Relaxed point defects in NaBa2VO5 (P21/m)

Each is one defect in a periodic cell, named by the atoms that it adds and removes. Nearby atoms may have rearranged, and its site needn't be the most stable one. Unless it was free, the lattice is the bulk crystal's, which may come from another functional.

One interstitial O atom (Ba4Na2O11V2), relaxed in r2SCAN with the lattice free:
19
Lattice="0.0241 -6.1904 0.0998 -7.4166 0.0315 0.0537 10.539 0.0667 -6.9748" pbc="T T T"
Ba 5.016 -1.389 -6.365
O 2.89 -6.094 -6.143
O 5.768 -4.677 -5.899
Na 8.882 -1.686 -5.937
O 0.686 -3.678 -4.718
O -0.03 -0.246 -4.658
V 6.839 -4.86 -4.576
Ba 3.368 -4.236 -4.406
O 4.455 -1.716 -3.798
O -1.444 -4.452 -3.091
Ba -0.357 -1.931 -2.483
V 3.589 -1.339 -2.366
O 3.04 -5.922 -2.231
O 2.324 -2.49 -2.17
Na 1.546 -4.513 -1.005
O -2.757 -1.491 -0.99
O 0.12 -0.074 -0.746
Ba -2.006 -4.778 -0.523
O -0.056 -3.133 0.016
